Relaxed structures from a DFT study of In on Al's site at the intrinsic stacking fault on (111) in AlN (F-43m)

They can include metastable forms, forms that only their symmetry keeps from distorting, and reference structures, such as a clean host or a free molecule. Many lattices were held, and may come from another functional. Learned potentials proposed many of the starting structures, and made any amorphous part.

A periodic cell with the fault and a point defect at one site (131 Al, 1 In and 132 N atoms), relaxed in r2SCAN:
264
Lattice="9.2651 -5.3492 0 0 10.6984 0 0 0 27.6933" pbc="T T T"
Al 4.633 -2.675 0.019
Al 7.722 -2.676 0.019
Al 3.089 0 0.02
Al 6.178 -0.001 0.019
Al 1.545 2.674 0.02
Al 4.633 2.674 0.02
Al 7.721 2.674 0.019
Al 0.001 5.349 0.019
Al 3.089 5.35 0.019
Al 6.177 5.349 0.019
Al 1.545 8.024 0.019
Al 0 10.697 0.019
N 4.633 -2.675 1.911
N 7.722 -2.675 1.911
N 0 -0.001 1.91
N 3.089 0 1.912
N 6.178 -0.001 1.911
N 1.545 2.674 1.912
N 4.633 2.674 1.912
N 7.721 2.674 1.91
N 0.001 5.349 1.911
N 3.089 5.349 1.911
N 6.177 5.349 1.91
N 1.545 8.024 1.91
Al 6.177 -3.567 2.536
Al 1.545 -0.892 2.537
Al 4.633 -0.892 2.537
Al 7.722 -0.892 2.537
Al 0.001 1.782 2.537
Al 3.089 1.783 2.538
Al 6.177 1.782 2.537
Al 1.545 4.457 2.537
Al 4.633 4.457 2.537
Al 7.721 4.457 2.536
Al 0.001 7.132 2.536
Al 3.089 7.132 2.536
N 6.177 -3.566 4.428
N 1.545 -0.892 4.428
N 4.633 -0.892 4.428
N 7.722 -0.892 4.428
N 0.001 1.782 4.428
N 3.089 1.783 4.429
N 6.177 1.782 4.428
N 1.545 4.457 4.428
N 4.633 4.457 4.428
N 7.721 4.457 4.428
N 0.001 7.132 4.428
N 3.089 7.132 4.428
Al 7.722 -4.458 5.053
Al 3.089 -1.783 5.054
Al 6.177 -1.783 5.053
Al 1.545 0.891 5.055
Al 4.633 0.891 5.055
Al 7.721 0.891 5.053
Al 0.001 3.565 5.054
Al 3.089 3.566 5.055
Al 6.177 3.565 5.054
Al 1.545 6.24 5.053
Al 4.633 6.24 5.053
Al 0.001 8.915 5.053
N 7.722 -4.457 6.944
N 3.089 -1.783 6.946
N 6.177 -1.783 6.944
N 1.545 0.891 6.946
N 4.633 0.891 6.946
N 7.721 0.892 6.944
N 0.002 3.565 6.946
N 3.089 3.565 6.946
N 6.177 3.565 6.946
N 1.545 6.239 6.944
N 4.634 6.239 6.944
N 0.002 8.915 6.944
Al 7.721 -2.674 7.569
Al 0.001 -0.001 7.57
Al 3.089 0.001 7.572
Al 6.178 -0.001 7.57
Al 1.546 2.674 7.572
Al 4.633 2.674 7.572
Al 7.723 2.675 7.569
Al -0.001 5.349 7.569
Al 3.089 5.349 7.57
Al 6.179 5.349 7.569
Al 1.545 8.022 7.569
Al 4.633 8.022 7.569
N 7.718 -2.672 9.459
N 0.001 0 9.461
N 3.089 0.001 9.466
N 6.177 0 9.462
N 9.261 0.001 9.459
N 1.546 2.674 9.466
N 4.633 2.674 9.466
N 7.725 2.677 9.459
N 3.089 5.348 9.461
N 6.182 5.35 9.459
N 1.546 8.019 9.459
N 4.632 8.019 9.459
Al 6.178 -3.566 10.088
Al 9.26 -3.564 10.082
Al 4.634 -0.898 10.082
Al 7.72 -0.891 10.092
Al 3.089 1.783 10.098
Al 6.184 1.786 10.082
Al 1.54 4.461 10.082
Al 4.639 4.461 10.082
Al 7.723 4.458 10.092
Al 0.001 7.132 10.088
Al 3.089 7.13 10.092
Al 1.545 9.8 10.082
N 6.178 -3.566 11.98
N 9.252 -3.561 11.969
N 4.636 -0.907 11.969
N 7.721 -0.891 11.988
N 3.089 1.783 12.008
N 6.192 1.788 11.969
N 1.533 4.467 11.969
N 4.645 4.467 11.969
N 7.722 4.458 11.988
N 0.001 7.132 11.98
N 3.089 7.131 11.988
N 1.543 9.791 11.969
Al 3.089 -1.782 12.611
Al 6.181 -1.788 12.614
Al 1.515 0.874 12.581
Al 4.663 0.874 12.581
Al 7.728 0.891 12.614
Al 0.002 3.565 12.611
Al 3.089 3.6 12.58
Al 6.176 3.565 12.611
Al 9.262 3.561 12.614
Al 1.542 6.246 12.614
Al 4.636 6.246 12.614
Al 7.716 6.24 12.614
N 1.38 0.796 14.434
N 4.798 0.796 14.434
N 3.089 3.756 14.434
N 3.089 -1.771 14.504
N 6.201 -1.805 14.501
N 7.752 0.881 14.501
N 9.242 3.544 14.501
N 0.011 3.56 14.504
N 6.167 3.56 14.504
N 7.691 6.231 14.501
N 1.538 6.272 14.501
N 4.64 6.271 14.501
Al 6.177 -3.566 15.127
Al 9.222 -3.577 15.122
Al 4.665 -0.925 15.121
Al 7.73 -0.897 15.119
In 3.089 1.783 15.135
Al 6.222 1.772 15.121
Al 1.532 4.501 15.122
Al 4.646 4.501 15.122
Al 7.714 4.453 15.119
Al 0.001 7.132 15.127
Al 3.089 7.141 15.119
Al 1.514 9.774 15.121
N 6.177 -3.567 17.015
N 1.54 -0.889 17.013
N 4.638 -0.889 17.013
N 7.727 -0.895 17.009
N 0.001 1.777 17.013
N 6.177 1.777 17.013
N 1.55 4.46 17.013
N 4.628 4.46 17.013
N 7.716 4.454 17.009
N 0.001 7.132 17.015
N 3.089 7.138 17.009
N 3.089 1.783 17.228
Al 3.089 -1.777 17.629
Al 6.183 -1.784 17.632
Al 7.725 0.886 17.632
Al 0.006 3.563 17.629
Al 6.172 3.562 17.629
Al 9.26 3.565 17.632
Al 1.547 6.246 17.632
Al 4.631 6.246 17.632
Al 7.718 6.236 17.632
Al 1.522 0.878 17.688
Al 4.656 0.878 17.688
Al 3.089 3.592 17.688
N 3.089 -1.778 19.525
N 6.182 -1.784 19.527
N 7.724 0.887 19.527
N 0.005 3.563 19.525
N 6.172 3.563 19.525
N 9.261 3.565 19.527
N 1.547 6.245 19.527
N 4.631 6.245 19.527
N 7.719 6.236 19.527
N 1.53 0.882 19.571
N 4.648 0.882 19.571
N 3.089 3.583 19.571
Al 4.634 -2.67 20.153
Al 7.725 -2.678 20.153
Al 3.089 -0.002 20.174
Al 6.189 -0.008 20.174
Al 1.544 2.675 20.174
Al 4.634 2.675 20.174
Al 7.718 2.671 20.153
Al 0.005 5.347 20.153
Al 6.173 5.347 20.153
Al 9.253 5.342 20.174
Al 3.089 5.363 20.174
Al 1.544 8.028 20.153
N 4.634 -2.672 22.047
N 7.724 -2.677 22.047
N 7.719 2.672 22.047
N 0.003 5.348 22.047
N 6.175 5.348 22.047
N 1.544 8.026 22.047
N 3.089 -0.002 22.064
N 6.184 -0.005 22.062
N 1.544 2.675 22.064
N 4.634 2.675 22.063
N 9.259 5.345 22.062
N 3.089 5.357 22.062
Al 6.177 -3.567 22.673
Al 4.636 -0.892 22.682
Al 7.727 -0.896 22.68
Al -0.001 1.78 22.682
Al 3.089 1.782 22.686
Al 6.179 1.78 22.682
Al 1.546 4.459 22.682
Al 4.632 4.459 22.682
Al 7.716 4.454 22.68
Al 0.001 7.132 22.673
Al 3.089 7.139 22.68
Al 1.542 9.806 22.682
N 6.177 -3.567 24.566
N 4.634 -0.893 24.573
N 7.725 -0.894 24.571
N 0 1.782 24.573
N 3.089 1.782 24.576
N 6.178 1.782 24.573
N 1.545 4.458 24.573
N 4.633 4.458 24.573
N 7.718 4.455 24.571
N 0.001 7.132 24.566
N 3.089 7.135 24.571
N 1.544 9.806 24.573
Al 3.089 -1.782 25.198
Al 6.179 -1.784 25.195
Al 1.544 0.891 25.198
Al 4.634 0.891 25.198
Al 7.723 0.89 25.195
Al 0.002 3.565 25.198
Al 3.089 3.566 25.198
Al 6.176 3.565 25.198
Al 9.264 3.565 25.195
Al 1.545 6.242 25.195
Al 4.633 6.242 25.195
Al 7.72 6.239 25.195
N 3.089 -1.783 27.088
N 6.178 -1.784 27.086
N 1.545 0.891 27.089
N 4.634 0.891 27.089
N 7.722 0.89 27.086
N 0.001 3.565 27.088
N 3.089 3.566 27.089
N 6.177 3.565 27.088
N 1.545 6.241 27.086
N 4.633 6.241 27.086
N 7.721 6.24 27.086
N 0 8.914 27.086

A periodic cell with the fault and a point defect at one site (131 Al, 1 In and 132 N atoms), relaxed in r2SCAN:
264
Lattice="9.2651 -5.3492 0 0 10.6984 0 0 0 27.6933" pbc="T T T"
Al 4.633 -2.675 0.016
Al 7.721 -2.675 0.016
Al 0.001 0 0.015
Al 3.089 0 0.015
Al 6.178 0 0.016
Al 1.545 2.674 0.015
Al 4.634 2.675 0.016
Al 7.722 2.674 0.016
Al 0.001 5.349 0.016
Al 3.089 5.349 0.016
Al 6.177 5.349 0.016
Al 1.545 8.023 0.016
N 4.633 -2.675 1.908
N 7.721 -2.674 1.909
N 0.001 0 1.907
N 3.089 0 1.907
N 6.177 0 1.908
N 1.545 2.674 1.907
N 4.634 2.675 1.909
N 7.722 2.674 1.908
N 0 5.349 1.908
N 3.089 5.349 1.908
N 6.177 5.349 1.908
N 1.545 8.023 1.909
Al 6.177 -3.566 2.535
Al 1.545 -0.892 2.533
Al 4.632 -0.891 2.533
Al 7.721 -0.891 2.535
Al 0.001 1.783 2.533
Al 3.089 1.783 2.533
Al 6.178 1.783 2.535
Al 1.545 4.457 2.533
Al 4.634 4.458 2.535
Al 7.722 4.458 2.533
Al 0.001 7.132 2.535
Al 3.089 7.132 2.535
N 6.176 -3.566 4.428
N 1.545 -0.892 4.425
N 4.631 -0.89 4.424
N 7.72 -0.891 4.428
N 0 1.783 4.425
N 3.089 1.783 4.425
N 6.178 1.784 4.428
N 1.545 4.455 4.424
N 4.634 4.458 4.428
N 7.723 4.459 4.424
N 0.001 7.131 4.428
N 3.089 7.131 4.428
Al 7.721 -4.457 5.051
Al 3.088 -1.783 5.051
Al 6.174 -1.781 5.051
Al 1.545 0.891 5.051
Al 4.633 0.892 5.051
Al 7.721 0.891 5.057
Al 0 3.566 5.051
Al 3.089 3.566 5.051
Al 6.181 3.568 5.051
Al 1.545 6.236 5.051
Al 4.633 6.241 5.057
Al 0.001 8.915 5.051
N 7.722 -4.456 6.943
N 6.168 -1.778 6.941
N 9.264 -1.785 6.943
N 1.545 0.891 6.942
N 4.632 0.894 6.943
N 3.09 3.564 6.943
N 6.186 3.571 6.941
N 1.545 6.23 6.941
N 0.003 8.915 6.943
N 3.086 8.915 6.943
N 7.721 0.891 6.951
N 4.633 6.241 6.951
Al 4.629 -2.673 7.575
Al 7.711 -2.669 7.56
Al 0.001 0 7.567
Al 3.089 0 7.567
Al 6.173 0.003 7.575
Al 1.545 2.674 7.567
Al 4.643 2.68 7.56
Al 7.726 2.676 7.575
Al 0 5.344 7.575
Al 3.089 5.344 7.575
Al 6.181 5.352 7.575
Al 1.545 8.012 7.56
N 7.696 -2.66 9.441
N 4.658 2.689 9.441
N 1.545 7.995 9.442
N 0.005 0.002 9.463
N 3.085 0.002 9.463
N 6.168 0.007 9.47
N 9.264 -0.011 9.47
N 1.545 2.67 9.463
N 7.732 2.678 9.47
N 3.091 5.338 9.47
N 6.186 5.356 9.47
N 4.622 8.028 9.47
Al 6.168 -3.558 10.094
Al 9.236 -3.549 10.056
Al 4.626 -0.887 10.1
Al 7.71 -0.888 10.094
Al 3.118 1.8 10.056
Al 6.186 1.791 10.094
Al 1.545 4.449 10.1
Al 4.644 4.461 10.094
Al 7.729 4.462 10.1
Al 0.003 7.12 10.094
Al 3.086 7.121 10.094
Al 1.545 9.773 10.056
N 9.099 -3.47 11.918
N 3.256 1.879 11.918
N 1.545 9.615 11.918
N 4.622 -0.885 11.999
N 7.694 -0.871 11.99
N 9.262 1.749 11.99
N 6.208 1.797 11.99
N 1.545 4.445 12
N 4.66 4.478 11.99
N 7.732 4.464 12
N 3.093 7.099 11.99
N 6.146 7.146 11.99
Al 6.167 -1.777 12.623
Al 9.232 -1.749 12.619
In 1.545 0.892 12.616
Al 4.679 0.904 12.619
Al 7.721 0.892 12.624
Al 9.254 3.52 12.619
Al 3.122 3.599 12.619
Al 6.187 3.572 12.623
Al 1.545 6.229 12.623
Al 4.633 6.241 12.624
Al 7.676 6.253 12.619
Al 3.101 8.87 12.619
N 7.722 -4.452 14.509
N 6.173 -1.781 14.51
N 9.261 -1.786 14.509
N 4.633 0.897 14.509
N 7.721 0.891 14.51
N 3.093 3.563 14.509
N 6.181 3.569 14.51
N 1.545 6.236 14.51
N 4.633 6.241 14.51
N 0.005 8.913 14.509
N 3.084 8.913 14.509
N 1.545 0.892 14.715
Al 6.174 -3.564 15.13
Al 4.628 -0.889 15.127
Al 7.717 -0.89 15.13
Al 6.181 1.786 15.13
Al 1.545 4.452 15.127
Al 4.637 4.459 15.13
Al 7.727 4.461 15.127
Al 0.001 7.128 15.13
Al 3.088 7.128 15.13
Al 9.244 -3.554 15.178
Al 3.111 1.796 15.178
Al 1.545 9.782 15.178
N 6.175 -3.566 17.014
N 4.631 -0.89 17.015
N 7.72 -0.89 17.014
N 6.179 1.783 17.014
N 1.545 4.455 17.015
N 4.635 4.459 17.014
N 7.724 4.459 17.015
N 0 7.13 17.014
N 3.09 7.13 17.014
N 9.25 -3.557 17.05
N 3.104 1.792 17.05
N 1.545 9.789 17.05
Al 6.177 -1.783 17.632
Al 9.263 -1.776 17.645
Al 1.545 0.892 17.632
Al 4.641 0.89 17.645
Al 7.721 0.892 17.633
Al 3.092 3.573 17.645
Al 6.178 3.566 17.632
Al 9.261 3.56 17.645
Al 1.545 6.24 17.632
Al 4.633 6.241 17.633
Al 7.714 6.24 17.645
Al 3.094 8.909 17.645
N 3.093 -1.785 19.535
N 6.179 -1.784 19.526
N 1.545 0.892 19.53
N 4.637 0.889 19.535
N 7.721 0.892 19.526
N 0.001 3.571 19.535
N 3.089 3.571 19.534
N 6.176 3.565 19.525
N 9.262 3.564 19.534
N 1.545 6.243 19.526
N 4.633 6.241 19.526
N 7.717 6.238 19.534
Al 4.636 -2.676 20.157
Al 7.722 -2.675 20.156
Al 0 0 20.156
Al 3.089 0 20.156
Al 6.18 -0.002 20.157
Al 1.545 2.675 20.156
Al 4.632 2.674 20.156
Al 7.718 2.673 20.157
Al 6.175 5.347 20.157
Al 0.001 5.352 20.157
Al 3.088 5.352 20.157
Al 1.545 8.024 20.156
N 4.635 -2.675 22.049
N 7.722 -2.675 22.049
N 0 0 22.049
N 3.089 0 22.049
N 6.178 -0.001 22.049
N 1.545 2.675 22.049
N 4.633 2.674 22.048
N 7.72 2.674 22.049
N 6.176 5.348 22.049
N 0.001 5.351 22.049
N 3.089 5.351 22.049
N 1.545 8.024 22.048
Al 6.178 -3.567 22.675
Al 1.545 -0.891 22.675
Al 4.633 -0.892 22.675
Al 7.722 -0.892 22.675
Al 0.001 1.783 22.675
Al 3.088 1.783 22.675
Al 6.176 1.782 22.675
Al 1.545 4.458 22.675
Al 4.632 4.457 22.675
Al 7.721 4.457 22.674
Al 0 7.133 22.675
Al 3.089 7.133 22.675
N 6.178 -3.566 24.567
N 1.545 -0.892 24.567
N 4.633 -0.892 24.567
N 7.722 -0.892 24.567
N 0.001 1.783 24.567
N 3.089 1.783 24.567
N 6.177 1.783 24.567
N 1.545 4.458 24.567
N 4.633 4.458 24.567
N 7.721 4.457 24.567
N 0.001 7.132 24.567
N 3.089 7.132 24.567
Al 7.722 -4.458 25.192
Al 3.089 -1.783 25.192
Al 6.178 -1.783 25.192
Al 1.545 0.891 25.192
Al 4.633 0.891 25.192
Al 7.722 0.892 25.192
Al 0.001 3.566 25.192
Al 3.089 3.566 25.192
Al 6.177 3.566 25.192
Al 1.545 6.241 25.192
Al 4.633 6.241 25.192
Al 0.001 8.915 25.192
N 7.722 -4.458 27.084
N 3.089 -1.783 27.084
N 6.177 -1.783 27.084
N 1.545 0.891 27.083
N 4.633 0.892 27.084
N 7.722 0.891 27.084
N 0.001 3.566 27.084
N 3.089 3.566 27.084
N 6.178 3.566 27.084
N 1.545 6.24 27.084
N 4.633 6.241 27.084
N 0.001 8.915 27.084

A periodic cell with the fault and a point defect at one site (131 Al, 1 In and 132 N atoms), relaxed in r2SCAN:
264
Lattice="9.2651 -5.3492 0 0 10.6984 0 0 0 27.6933" pbc="T T T"
Al 4.634 -2.676 0.022
Al 7.723 -2.676 0.024
Al 3.089 -0.001 0.024
Al 6.178 -0.002 0.022
Al 1.544 2.674 0.024
Al 4.631 2.673 0.024
Al 7.72 2.673 0.022
Al 0 5.35 0.022
Al 3.088 5.35 0.022
Al 6.176 5.347 0.022
Al 1.544 8.025 0.024
Al 0 10.697 0.024
N 4.633 -2.675 1.914
N 7.721 -2.675 1.916
N 0 -0.001 1.916
N 3.088 -0.001 1.916
N 6.177 -0.001 1.914
N 1.544 2.674 1.916
N 4.632 2.674 1.916
N 7.72 2.674 1.914
N 0 5.349 1.914
N 3.088 5.349 1.914
N 6.176 5.348 1.914
N 1.544 8.024 1.916
Al 6.177 -3.567 2.541
Al 1.544 -0.892 2.542
Al 4.633 -0.892 2.541
Al 7.721 -0.892 2.541
Al 0 1.782 2.542
Al 3.088 1.783 2.542
Al 6.176 1.782 2.541
Al 1.544 4.458 2.541
Al 4.632 4.457 2.541
Al 7.72 4.457 2.541
Al 0 7.132 2.541
Al 3.088 7.132 2.541
N 6.177 -3.567 4.432
N 1.544 -0.891 4.434
N 4.633 -0.892 4.433
N 7.721 -0.892 4.432
N 0 1.783 4.434
N 3.088 1.783 4.434
N 6.176 1.783 4.432
N 1.544 4.458 4.433
N 4.632 4.457 4.432
N 7.72 4.457 4.433
N 0 7.132 4.432
N 3.088 7.132 4.432
Al 7.721 -4.458 5.059
Al 3.088 -1.783 5.058
Al 6.177 -1.784 5.058
Al 1.544 0.891 5.06
Al 4.632 0.891 5.058
Al 7.721 0.891 5.057
Al 0 3.566 5.058
Al 3.088 3.566 5.058
Al 6.176 3.566 5.058
Al 1.544 6.241 5.058
Al 4.632 6.241 5.057
Al 0 8.915 5.059
N 6.177 -1.784 6.949
N 7.721 0.891 6.948
N 6.176 3.565 6.949
N 1.544 6.242 6.949
N 4.632 6.241 6.948
N 7.721 -4.458 6.95
N 3.088 -1.783 6.95
N 1.544 0.891 6.951
N 4.632 0.891 6.95
N 0 3.566 6.95
N 3.088 3.566 6.95
N 0 8.916 6.95
Al 4.632 -2.675 7.573
Al 7.721 -2.675 7.576
Al 0 0 7.576
Al 3.088 0 7.576
Al 6.177 0 7.573
Al 1.544 2.674 7.576
Al 4.631 2.674 7.576
Al 7.72 2.674 7.573
Al 0 5.349 7.573
Al 3.088 5.349 7.573
Al 6.176 5.349 7.573
Al 1.544 8.025 7.576
N 4.632 -2.675 9.464
N 7.722 -2.676 9.468
N 0 0 9.469
N 3.088 0 9.469
N 6.177 0 9.464
N 1.544 2.674 9.469
N 4.631 2.674 9.468
N 7.721 2.674 9.464
N 0 5.349 9.464
N 3.089 5.349 9.464
N 6.177 5.349 9.464
N 1.544 8.025 9.468
Al 6.176 -3.566 10.09
Al 1.544 -0.891 10.097
Al 4.634 -0.893 10.089
Al 7.72 -0.891 10.09
Al 0.001 1.782 10.097
Al 3.087 1.782 10.097
Al 6.178 1.783 10.091
Al 1.544 4.459 10.089
Al 4.633 4.458 10.091
Al 7.719 4.456 10.089
Al 0 7.131 10.09
Al 3.089 7.131 10.09
N 6.175 -3.565 11.981
N 1.545 -0.891 11.993
N 4.636 -0.894 11.979
N 7.719 -0.891 11.981
N 0.001 1.782 11.993
N 3.088 1.782 11.993
N 6.179 1.784 11.981
N 1.545 4.461 11.979
N 4.635 4.458 11.981
N 7.718 4.455 11.979
N 0.001 7.129 11.981
N 3.089 7.129 11.981
Al 3.095 -1.788 12.605
Al 6.179 -1.784 12.613
Al 1.545 0.891 12.625
Al 4.64 0.887 12.605
Al 7.721 0.891 12.611
Al 0 3.573 12.604
Al 3.089 3.573 12.605
Al 6.176 3.565 12.613
Al 9.259 3.561 12.605
Al 1.545 6.241 12.613
Al 4.633 6.24 12.611
Al 7.715 6.237 12.605
N 6.18 -1.785 14.499
N 1.545 0.891 14.525
N 4.648 0.884 14.482
N 7.722 0.891 14.492
N -0.001 3.581 14.482
N 3.091 3.581 14.482
N 6.176 3.564 14.499
N 9.253 3.556 14.482
N 1.545 6.242 14.499
N 4.633 6.24 14.492
N 7.707 6.233 14.482
N 3.102 8.905 14.482
Al 9.236 -3.55 15.083
Al 4.634 -0.893 15.113
Al 7.719 -0.887 15.116
Al 3.119 1.8 15.084
Al 6.184 1.782 15.116
Al 9.263 1.777 15.116
Al 1.545 4.457 15.112
Al 4.636 4.462 15.117
Al 7.721 4.456 15.113
Al 3.092 7.126 15.116
Al 6.172 7.131 15.116
Al 1.545 9.771 15.084
N 9.101 -3.472 16.941
N 3.254 1.877 16.941
N 1.545 9.615 16.941
N 4.627 -0.889 17.003
N 7.7 -0.872 17.003
N 6.207 1.79 17.003
N 9.259 1.752 17.003
N 1.545 4.449 17.003
N 4.656 4.478 17.003
N 7.729 4.46 17.003
N 3.097 7.102 17.003
N 6.148 7.139 17.003
Al 6.173 -1.782 17.621
Al 9.24 -1.747 17.623
In 1.545 0.891 17.643
Al 4.679 0.895 17.623
Al 7.722 0.89 17.629
Al 9.248 3.523 17.623
Al 3.116 3.602 17.623
Al 6.183 3.568 17.621
Al 1.545 6.234 17.621
Al 4.633 6.24 17.629
Al 7.677 6.244 17.623
Al 3.108 8.873 17.623
N 3.094 -1.783 19.523
N 6.181 -1.786 19.52
N 4.635 0.885 19.523
N 7.722 0.89 19.526
N 0.005 3.568 19.523
N 3.086 3.568 19.523
N 6.175 3.563 19.52
N 9.262 3.566 19.523
N 1.546 6.243 19.52
N 4.634 6.239 19.526
N 7.721 6.235 19.523
N 1.545 0.89 19.743
Al 7.726 -2.678 20.149
Al 4.631 2.671 20.149
Al 1.546 8.026 20.149
Al 4.639 -2.677 20.153
Al 3.112 -0.015 20.202
Al 6.182 -0.005 20.153
Al 1.545 2.699 20.202
Al 7.717 2.672 20.153
Al 6.174 5.344 20.153
Al 9.244 5.334 20.202
Al 0.003 5.353 20.153
Al 3.088 5.353 20.154
N 4.638 -2.677 22.048
N 7.726 -2.678 22.045
N 6.181 -0.005 22.048
N 4.63 2.671 22.045
N 7.717 2.672 22.048
N 6.175 5.344 22.048
N 0.003 5.352 22.048
N 3.088 5.352 22.048
N 1.545 8.026 22.045
N 3.105 -0.01 22.086
N 1.545 2.691 22.086
N 9.251 5.339 22.086
Al 4.645 -0.9 22.692
Al 7.726 -0.894 22.674
Al 0.001 1.782 22.689
Al 3.09 1.782 22.689
Al 6.175 1.778 22.674
Al 7.71 4.45 22.691
Al 1.545 4.47 22.691
Al 4.629 4.455 22.674
Al 0 7.135 22.674
Al 3.091 7.135 22.674
Al 6.181 7.128 22.674
Al 1.545 9.805 22.689
N 4.64 -0.896 24.58
N 7.724 -0.893 24.568
N 0 1.782 24.58
N 3.09 1.782 24.58
N 6.175 1.78 24.568
N 1.545 4.464 24.58
N 4.631 4.456 24.568
N 7.715 4.453 24.58
N 0 7.134 24.568
N 3.09 7.134 24.568
N 6.179 7.129 24.568
N 1.545 9.805 24.58
Al 3.091 -1.784 25.2
Al 6.183 -1.787 25.199
Al 1.545 0.89 25.203
Al 4.634 0.888 25.2
Al 7.721 0.89 25.194
Al 0.002 3.567 25.2
Al 3.088 3.567 25.2
Al 6.172 3.562 25.199
Al 9.264 3.565 25.2
Al 1.545 6.246 25.199
Al 4.633 6.24 25.194
Al 7.721 6.238 25.2
N 3.09 -1.784 27.092
N 6.18 -1.786 27.091
N 1.544 0.891 27.094
N 4.633 0.89 27.092
N 7.721 0.891 27.087
N 0.001 3.566 27.092
N 3.088 3.566 27.092
N 6.174 3.564 27.091
N 1.544 6.243 27.09
N 4.633 6.24 27.087
N 7.72 6.239 27.092
N -0.001 8.914 27.092
